Relaxed surfaces of Na4Tl4Al6Si6O24FBr (R3)

Miller indices refer to the conventional cell with roughly a = 12.9 Å, c = 15.8 Å. A slab's termination, or an adsorbate's site, needn't be the most stable one. Unless it was free, the lattice is the bulk crystal's, which may come from another functional.

A (01-12) slab (12 Al, 2 Br, 2 F, 8 Na, 48 O, 12 Si and 8 Tl atoms), relaxed in r2SCAN with the first 32 atoms held:
92
Lattice="9.0418 0 0 0 12.755 0 0 0 27.6454" pbc="T T F"
O 1.342 10.178 11.79
O 1.269 2.509 11.854
O 5.86 3.866 11.941
O 4.925 6.321 11.922
O 5.941 8.957 11.862
O 0.426 0.057 12.013
Tl 7.629 6.382 11.973
Si 9.008 1.602 12.189
Si 4.526 4.766 12.2
Al 4.513 8 12.187
Al 8.993 11.148 12.192
Br 5.028 0 13.012
O 8.527 1.965 13.704
O 4.059 4.502 13.725
Na 6.221 2.488 13.826
O 4.061 8.267 13.843
Na 6.212 10.26 13.819
O 8.519 10.773 13.835
Tl 1.231 4.498 13.856
Tl 1.238 8.252 13.861
F 8.459 6.377 14.542
Al 8.964 1.6 15.359
Al 4.451 4.796 15.397
Si 4.457 7.97 15.388
Si 8.963 11.134 15.36
O 0.362 12.683 15.544
O 4.951 6.447 15.627
Tl 3.119 0 15.691
O 1.216 10.215 15.722
O 1.297 2.597 15.779
O 5.753 3.72 15.808
O 5.673 8.978 15.751
Tl 1.505 2.422 7.065
Na 6.363 3.359 7.277
O 4.083 2.332 7.433
O 8.472 4.158 7.459
Tl 1.556 11.382 7.559
F 0.093 0.097 8.392
O 4.931 0.191 8.928
Si 4.459 1.794 8.881
Si 8.965 4.685 8.867
O 0.357 6.306 8.909
O 1.343 3.943 9.283
Tl 3.27 6.147 9.282
O 5.798 2.595 9.366
Al 0.031 7.888 9.359
O 1.312 9.011 9.373
O 5.718 10.246 9.514
Al 4.56 11.451 9.577
Na 7.465 0.111 9.789
O 7.545 8.422 9.804
O 2.962 10.974 9.917
O 3.221 1.866 9.953
O 7.847 4.503 10.042
Al 2.24 3.174 10.576
Al 6.809 3.218 10.625
Si 2.237 9.64 10.584
Si 6.732 9.597 10.598
O 3.269 8.49 11.034
O 7.711 10.786 11.065
O 7.788 1.89 11.168
O 3.312 4.441 11.154
Na 2.623 0.33 11.629
O 2.97 4.488 16.247
O 3.096 8.225 16.242
O 7.655 10.865 16.219
O 7.578 2.008 16.267
Na 7.077 6.457 16.365
Si 6.729 3.164 16.982
Si 2.194 3.272 16.974
Al 2.235 9.568 17.022
Al 6.742 9.609 16.983
O 7.844 8.304 17.355
O 7.651 4.418 17.46
O 3.354 10.829 17.462
O 3.16 2.115 17.579
O 5.916 2.546 18.228
O 1.309 3.907 18.172
O 1.267 8.819 18.241
Al 4.582 1.522 18.316
Al 9.017 4.938 18.289
Na 2.682 6.847 18.287
O 5.902 10.374 18.275
Si 8.863 8.161 18.627
O 0.211 6.535 18.736
Si 4.439 11.02 18.731
O 4.653 12.671 18.718
Br 5.204 6.199 19.101
Tl 8.115 11.138 19.844
O 8.171 8.812 19.909
O 4.054 10.346 20.082
Na 5.694 8.747 20.169

A (01-12) slab (12 Al, 2 Br, 2 F, 8 Na, 48 O, 12 Si and 8 Tl atoms), relaxed in r2SCAN with the first 37 atoms held:
92
Lattice="9.0418 0 0 0 12.755 0 0 0 26.9471" pbc="T T F"
O 3.204 8.433 11.243
O 7.669 10.791 11.237
O 7.767 1.895 11.307
O 3.307 4.394 11.316
Na 2.702 0.007 11.434
O 1.342 10.178 11.905
O 1.269 2.509 11.969
O 4.925 6.321 12.038
O 5.941 8.957 11.977
O 0.426 0.057 12.128
O 5.86 3.866 12.056
Tl 7.629 6.382 12.088
Si 9.008 1.602 12.304
Si 4.526 4.766 12.315
Al 4.513 8 12.303
Al 8.993 11.148 12.307
Br 5.028 0 13.128
O 8.527 1.965 13.819
O 4.059 4.502 13.84
Na 6.221 2.488 13.942
Na 6.212 10.26 13.935
Tl 1.231 4.498 13.972
Tl 1.238 8.252 13.977
O 4.061 8.267 13.958
O 8.519 10.773 13.95
F 8.459 6.377 14.657
Al 8.964 1.6 15.474
Al 4.451 4.796 15.512
Si 4.457 7.97 15.504
Si 8.963 11.134 15.476
O 4.951 6.447 15.742
O 0.362 12.683 15.659
Tl 3.119 0 15.807
O 1.216 10.215 15.837
O 1.297 2.597 15.895
O 5.753 3.72 15.924
O 5.673 8.978 15.867
Tl 1.589 2.298 7.204
Na 6.318 3.305 7.408
O 8.994 8.885 7.364
O 3.597 10.584 7.431
O 4.105 2.347 7.542
Tl 1.663 10.031 7.463
O 8.42 4.067 7.619
Na 7.448 10.543 7.724
F 0.252 11.734 7.669
Al 8.965 8.039 8.937
O 4.784 0.074 8.975
Si 4.41 1.682 8.958
Si 8.907 4.716 8.975
O 0.24 6.332 8.974
Al 4.294 11.156 8.959
Tl 2.941 6.213 9.317
O 1.302 4.019 9.459
O 5.767 10.322 9.518
O 5.766 2.41 9.551
O 1.359 8.881 9.566
O 7.573 8.461 9.909
O 3.143 1.836 10.001
O 3.031 10.882 10.129
O 7.782 4.52 10.168
Na 6.616 0.065 10.487
Al 2.233 3.166 10.669
Al 6.778 3.203 10.71
Si 2.245 9.602 10.719
Si 6.704 9.609 10.66
Na 7.138 6.291 16.296
O 7.716 10.808 16.447
O 7.608 1.984 16.491
O 3.047 4.483 16.504
O 3.145 8.213 16.46
Si 6.731 3.19 17.11
Si 2.151 3.255 17.11
Al 2.315 9.653 17.082
Al 6.613 9.668 17.156
O 7.612 4.455 17.612
O 3.379 10.901 17.586
O 3.09 2.088 17.741
O 7.614 8.278 17.745
Na 2.711 6.316 17.834
Si 0.025 7.945 18.199
O 1.283 3.894 18.293
O 1.205 8.951 18.299
Al 4.537 1.564 18.424
O 5.867 2.601 18.352
O 0.387 6.441 18.42
O 5.843 10.449 18.461
Al 8.903 4.743 18.733
Tl 7.468 12.527 18.7
O 4.813 12.723 18.822
Si 4.341 11.045 19.014
Br 8.302 4.586 20.919

A (11-20) slab (12 Al, 2 Br, 2 F, 8 Na, 48 O, 12 Si and 8 Tl atoms), relaxed in r2SCAN with the first 32 atoms held:
92
Lattice="9.0418 0 0 0.0904 12.8186 0 0 0 27.5595" pbc="T T F"
O 1.373 3.743 11.88
O 0.523 6.457 11.863
O 1.348 8.936 11.919
O 5.78 10.231 11.861
Tl 7.765 0.069 11.965
O 5.977 2.571 11.96
O 5.028 12.756 11.969
Al 0.048 4.813 12.237
Si 0.079 7.982 12.224
Si 4.561 11.231 12.233
Al 4.546 1.609 12.263
F 0.537 0.754 13.844
Na 1.793 2.516 13.844
Br 4.014 5.634 13.844
O 8.68 8.166 13.772
Tl 5.922 8.313 13.844
Tl 1.458 11.004 13.849
O 4.162 10.953 13.787
O 4.046 1.839 13.914
Na 6.34 3.941 13.851
O 8.616 4.635 13.901
Si 4.54 1.601 15.437
Si 0.034 4.811 15.446
Al 0.078 7.981 15.444
Al 4.574 11.219 15.467
O 4.936 0.055 15.734
Tl 7.759 0.074 15.719
O 5.873 2.509 15.677
O 1.275 3.813 15.739
O 0.515 6.326 15.81
O 1.442 8.986 15.824
O 5.883 10.158 15.9
Tl 5.753 2.786 6.839
Tl 1.849 4.742 6.966
O 4.044 4.261 7.417
Na 6.166 10.201 7.384
O 4.146 8.723 7.546
Na 1.87 8.874 7.584
O 8.461 10.536 7.656
Br 4.984 0.072 8.045
F 1.352 6.791 8.415
Si 4.584 8.155 8.949
Al 4.478 4.83 8.99
Si 9.047 11.096 8.994
O 4.832 6.533 9.116
Tl 7.652 6.586 9.13
O 0.439 12.729 9.08
O 6.044 8.853 9.345
Al 0.08 1.539 9.367
O 1.434 10.381 9.392
O 1.411 2.573 9.451
O 5.863 3.879 9.527
Na 2.883 12.682 9.709
O 7.684 2.076 10.055
O 3.159 4.468 10.113
O 3.49 8.489 10.146
O 8 10.926 10.274
Na 2.346 6.548 10.387
Al 6.886 9.629 10.632
Si 2.318 3.219 10.661
Si 6.758 3.268 10.697
Al 2.355 9.668 10.667
O 3.191 1.991 11.257
O 7.656 4.434 11.36
O 7.778 8.326 11.402
O 3.168 11.022 11.438
Na 2.696 6.706 15.88
O 7.809 4.484 16.442
O 3.383 2.033 16.493
O 7.799 8.413 16.534
O 3.248 10.81 16.532
Al 6.882 3.086 16.983
Al 2.191 3.147 17.061
Si 2.255 9.654 17.062
Si 6.901 9.679 17.072
O 0.717 0.049 17.182
Na 2.97 0.051 17.5
O 3.138 8.365 17.637
O 3.097 4.568 17.74
O 7.781 10.867 17.69
O 7.861 1.902 17.766
Si 4.597 4.85 18.032
Al 4.694 8.029 18.134
O 5.745 3.82 18.16
Tl 8.159 6.438 18.23
Si 0.201 1.21 18.28
O 4.989 6.35 18.344
O 6.02 9.016 18.305
O 1.393 10.266 18.278
Al 0.218 11.551 18.299
O 1.351 2.346 18.368
O 9.011 0.095 19.46

A (10-10) slab (18 Al, 3 Br, 3 F, 12 Na, 72 O, 18 Si and 12 Tl atoms), relaxed in r2SCAN with the first 52 atoms held:
138
Lattice="12.755 0 0 0 15.7389 0 0 0 26.8421" pbc="T T F"
Tl 12.75 15.054 11.727
Na 3.89 1.642 11.798
Na 8.872 1.642 11.809
O 12.686 3.845 11.788
O 0.072 11.687 11.892
O 8.361 6.441 12.013
O 4.322 6.441 12.139
O 4.483 14.338 12.068
Tl 4.503 9.808 12.154
Tl 8.257 9.808 12.163
O 8.341 14.338 12.188
Al 1.581 3.948 12.329
Si 11.162 3.938 12.329
Na 12.748 6.888 12.437
Si 1.621 11.793 12.357
Al 11.155 11.791 12.357
O 1.925 13.307 12.837
O 10.922 5.451 12.887
O 1.885 5.562 12.936
O 10.776 13.401 12.885
O 10.175 0.204 13.166
O 2.511 0.316 13.186
Br 6.377 1.671 13.242
Tl 6.377 4.961 13.242
Si 3.145 6.547 13.247
Al 9.599 6.545 13.229
F 6.377 11.419 13.242
Na 6.377 13.582 13.242
Al 3.189 14.441 13.227
Si 9.572 14.43 13.237
O 2.577 8.061 13.271
O 10.246 8.155 13.293
O 10.865 2.909 13.548
O 1.875 2.814 13.618
O 1.982 10.808 13.603
O 10.79 10.697 13.673
O 12.698 8.774 13.888
O 0.057 0.843 13.958
Si 1.612 1.3 14.122
Al 11.133 1.299 14.14
Al 1.607 9.195 14.17
Si 11.153 9.184 14.16
O 3.781 6.09 14.675
O 9.035 14.02 14.711
O 8.917 6.09 14.774
O 3.777 14.02 14.809
Tl 6.373 9.808 15.409
Na 2.495 12.134 15.491
Na 10.267 12.134 15.48
O 6.308 14.338 15.47
O 6.45 6.441 15.574
O 1.983 1.194 15.695
Tl 1.534 2.291 6.747
O 3.778 8.417 7.392
O 9.176 0.909 7.485
Tl 10.952 15.259 7.829
Tl 6.164 4.804 7.972
O 6.535 1.179 8.082
O 6.254 9.353 8.111
F 12.551 1.68 8.193
Na 2.343 7.007 8.217
O 1.98 3.906 8.414
Si 4.644 9.113 8.483
Si 8.104 1.235 8.589
O 10.984 11.743 8.618
Na 6.328 12.093 8.727
Al 7.714 9.355 8.922
O 4.251 10.693 8.879
Al 5.173 1.402 9.029
O 8.441 10.869 9.036
Tl 0.335 11.271 9.005
O 8.203 2.819 9.122
O 4.398 2.912 9.113
Si 3.161 3.973 9.492
O 3.846 5.459 9.482
O 8.856 5.588 9.508
O 9.017 13.337 9.541
Al 3.21 11.804 9.622
Si 9.692 11.854 9.556
O 3.855 13.394 9.582
Na 0.204 3.174 9.653
Br 0.196 8.296 9.667
Al 9.175 3.976 9.821
O 8.235 8.07 9.875
O 4.627 8.259 9.908
O 4.493 0.191 9.988
O 8.246 0.345 9.954
O 6.428 6.104 10.246
O 6.33 13.948 10.195
Al 4.746 6.621 10.47
Si 7.97 6.584 10.45
Si 4.793 14.381 10.482
Al 8.021 14.42 10.478
O 2.614 3.511 10.96
O 10.226 3.499 11.043
O 2.59 11.351 11.13
O 10.032 11.362 11.074
O 10.485 1.39 15.734
O 10.848 9.148 15.775
O 2.071 9.248 15.838
O 8.449 10.809 15.86
Tl 10.913 4.431 16.025
Tl 1.884 4.634 16.019
F 12.727 6.214 16.048
Si 8 6.547 16.042
Si 4.798 14.308 16.027
Al 4.77 6.5 16.064
Al 7.997 14.365 16.063
Br 12.731 13.154 16.349
O 8.345 8.043 16.542
O 4.398 8.09 16.607
O 8.267 0.197 16.731
Al 3.357 1.285 16.668
Al 9.371 9.436 16.653
O 4.471 -0.002 16.756
Na 0.27 8.164 16.974
Si 9.577 1.153 17.058
Si 3.086 8.932 17.1
O 4.547 13.112 17.099
O 4.386 5.223 17.155
O 8.298 5.465 17.226
O 8.418 13.082 17.235
O 8.843 2.62 17.397
Si 8.169 11.5 17.373
Na 6.398 1.204 17.501
O 3.877 2.649 17.465
O 3.723 10.434 17.488
Al 7.795 3.902 17.627
Al 4.961 11.553 17.6
O 6.611 11.211 17.812
O 6.219 3.486 18.045
O 9.226 10.493 18.101
Si 4.617 3.964 18.185
O 2.275 8.173 18.225
O 10.399 0.621 18.299
Tl 11.055 14.29 18.909
Na 3.287 6.413 19.218
O 4.091 4.35 19.594

A (12-32) slab (18 Al, 3 Br, 3 F, 12 Na, 72 O, 18 Si and 12 Tl atoms), relaxed in r2SCAN with the first 62 atoms held:
138
Lattice="12.8189 0 0 0.0638 15.6345 0 0 0 27.6123" pbc="T T F"
Na 0.122 14.066 11.489
Al 1.641 1.332 11.59
Si 11.263 1.277 11.564
Si 1.637 9.122 11.62
Al 11.287 9.129 11.605
O 8.455 6.563 11.744
O 4.569 14.311 11.676
Tl 8.355 3.391 11.759
O 4.53 6.523 11.84
Tl 4.668 11.234 11.788
O 8.46 14.467 11.86
O 12.791 1.326 12.089
Na 3.985 3.655 12.121
Na 9.002 11.458 12.112
Tl 0.128 6.016 12.221
O 0.114 9.091 12.199
O 10.272 1.683 12.78
O 2.6 9.604 12.826
O 2.613 1.908 12.927
O 10.226 9.608 12.898
Si 4.875 6.535 13.426
Al 8.045 6.546 13.445
Si 8.106 14.35 13.438
Al 4.905 14.355 13.393
O 6.393 7.104 13.599
O 6.563 14.827 13.597
O 4.695 5.01 13.945
Br 12.135 12.73 13.906
O 8.341 12.82 13.914
O 4.637 12.747 14.029
O 8.227 4.927 14.052
O 3.854 15.469 14.216
Si 3.24 1.355 14.325
O 3.886 7.496 14.275
O 9.059 7.641 14.332
Al 3.304 9.134 14.349
Al 9.659 1.283 14.356
Tl 0.124 2.957 14.397
Si 9.7 9.132 14.353
Na 0.115 10.007 14.378
O 9.023 15.313 14.38
O 4.466 2.332 14.722
O 4.649 10.204 14.686
O 8.399 2.419 14.781
F 0.822 5.536 14.786
O 8.517 10.131 14.835
Na 6.531 8.863 15.177
Al 4.878 3.926 15.293
Si 8.046 3.919 15.308
Si 4.917 11.708 15.252
Al 8.115 11.764 15.278
O 2.046 1.36 15.432
O 10.979 9.108 15.364
Tl 2.009 13.823 15.448
O 10.94 1.32 15.528
Tl 11.077 6.031 15.476
O 2.051 9.264 15.548
Na 2.592 6.255 15.8
O 6.446 11.758 15.777
Na 10.459 14.087 15.809
Tl 6.538 0.813 15.909
O 6.524 3.888 15.888
O 10.775 11.434 8.05
O 1.784 3.311 8.155
Na 10.123 9.291 8.299
Na 2.376 1.188 8.377
O 9.105 7.599 9.426
O 3.574 15.145 9.428
Si 11.159 11.654 9.538
Si 1.715 3.886 9.594
F 0.973 0.786 9.938
O 2.747 5.181 9.893
O 12.659 12.296 9.901
O 0.177 4.546 9.976
Na 5.642 15.555 10.024
Al 11.404 4.003 10.051
Al 1.425 11.781 10.131
Tl 6.9 8.278 10.215
Br 5.873 2.627 10.293
O 10.172 5.169 10.251
O 11.038 10.233 10.341
O 10.939 2.409 10.427
O 1.806 10.154 10.387
O 10.149 12.676 10.411
Si 9.665 6.704 10.622
O 2.559 12.915 10.601
O 2.08 2.929 10.848
Al 3.196 6.479 10.79
Si 3.169 14.47 10.795
Al 9.856 14.223 10.945
O 11.023 15.417 10.99
O 2.017 7.648 11.093
O 10.979 7.423 11.304
F 7.165 10.346 11.616
O 2.129 15.193 11.805
O 3.938 12.119 16.476
O 8.947 4.358 16.612
O 3.844 4.452 16.616
O 9.193 12.268 16.585
Si 11.338 1.232 17.09
Al 1.729 1.265 17.131
Al 11.283 9.118 17.078
Si 1.689 9.231 17.121
O 0.134 9.659 17.308
O 0.03 1.722 17.361
O 11.205 7.458 17.642
O 1.958 7.703 17.648
O 11.18 15.327 17.609
Al 10.093 3.852 17.727
O 2.007 15.261 17.692
O 10.389 2.213 17.988
Na 6.042 5.128 17.96
Br 6.477 8.148 17.998
O 10.332 10.226 18.023
Al 3.358 11.738 18.019
Si 9.567 11.67 18.049
O 2.574 2.478 18.061
Si 3.338 3.934 18.095
O 2.527 10.243 18.08
O 11.176 4.929 18.447
O 2.063 4.962 18.483
Tl 6.177 11.286 18.566
Al 11.689 14.083 18.637
Al 1.369 6.484 18.651
O 10.72 12.705 18.678
Na 0.342 3.451 18.85
O 2.703 13 18.927
Si 11.24 6.524 18.99
O 8.275 11.571 18.999
O 4.523 3.957 19.131
Si 1.969 14.464 19.132
O 0.374 13.99 19.359
O 12.783 6.61 19.568
Tl 0.05 11.034 19.573
O 10.098 6.842 20.018
Tl 4.211 1.315 20.146
Tl 8.76 8.718 20.248
O 2.538 15.362 20.293
